Relaxed crystal structures

Cs3BAsP (Cc), relaxed in HSE06:
{"group": "Cc", "cell": {"a": 10.017, "b": 9.887, "c": 10.008, "beta": 109.97}, "sites": [["Cs", "4a", 0, 0.0532, 0], ["Cs", "4a", 0.0898, 0.4478, 0.0418], ["Cs", "4a", 0.2952, 0.155, 0.769], ["B", "4a", 0.2887, 0.2135, 0.2752], ["As", "4a", 0.4115, 0.2149, 0.169], ["P", "4a", 0.1729, 0.2171, 0.3739]]}

K3BP2 (C2/c), relaxed in HSE06:
{"group": "C2/c", "cell": {"a": 9.437, "b": 8.918, "c": 8.933, "beta": 110.62}, "sites": [["K", "8f", 0.2025, 0.5501, 0.9813], ["K", "4e", 0, 0.8489, 0.25], ["B", "4e", 0, 0.2179, 0.25], ["P", "8f", 0.1298, 0.2225, 0.1475]]}

NaBaP (P-62m), relaxed in HSE06:
{"group": "P-62m", "cell": {"a": 7.942, "c": 4.668}, "sites": [["Ba", "3g", 0.5871, 0, 0.5], ["Na", "3f", 0.2413, 0, 0], ["P", "1b", 0, 0, 0.5], ["P", "2c", "1/3", "2/3", 0]]}

Rb2NaInP2 (Ibam), relaxed in HSE06:
{"group": "Ibam", "cell": {"a": 6.761, "b": 15.505, "c": 6.71}, "sites": [["Rb", "8j", 0.2347, 0.3246, 0], ["Na", "4b", 0.5, 0, 0.25], ["In", "4a", 0, 0, 0.25], ["P", "8j", 0.2126, 0.093, 0]]}

KNaZn2P2 (P-3m1), relaxed in HSE06:
{"group": "P-3m1", "cell": {"a": 4.065, "c": 9.384}, "sites": [["K", "1a", 0, 0, 0], ["Na", "1b", 0, 0, 0.5], ["Zn", "2d", "1/3", "2/3", 0.7231], ["P", "2d", "1/3", "2/3", 0.2706]]}

K2NaZn3P3 (P-6m2), relaxed in HSE06:
{"group": "P-6m2", "cell": {"a": 4.065, "c": 14.727}, "sites": [["Na", "1a", 0, 0, 0], ["K", "2g", 0, 0, 0.3263], ["P", "2h", "1/3", "2/3", 0.1534], ["Zn", "2i", "2/3", "1/3", 0.1499], ["Zn", "1d", "1/3", "2/3", 0.5], ["P", "1f", "2/3", "1/3", 0.5]]}

Cs2KInP2 (Ibam), relaxed in HSE06:
{"group": "Ibam", "cell": {"a": 7.586, "b": 15.99, "c": 6.938}, "sites": [["Cs", "8j", 0.266, 0.3228, 0], ["K", "4b", 0.5, 0, 0.25], ["In", "4a", 0, 0, 0.25], ["P", "8j", 0.188, 0.088, 0]]}
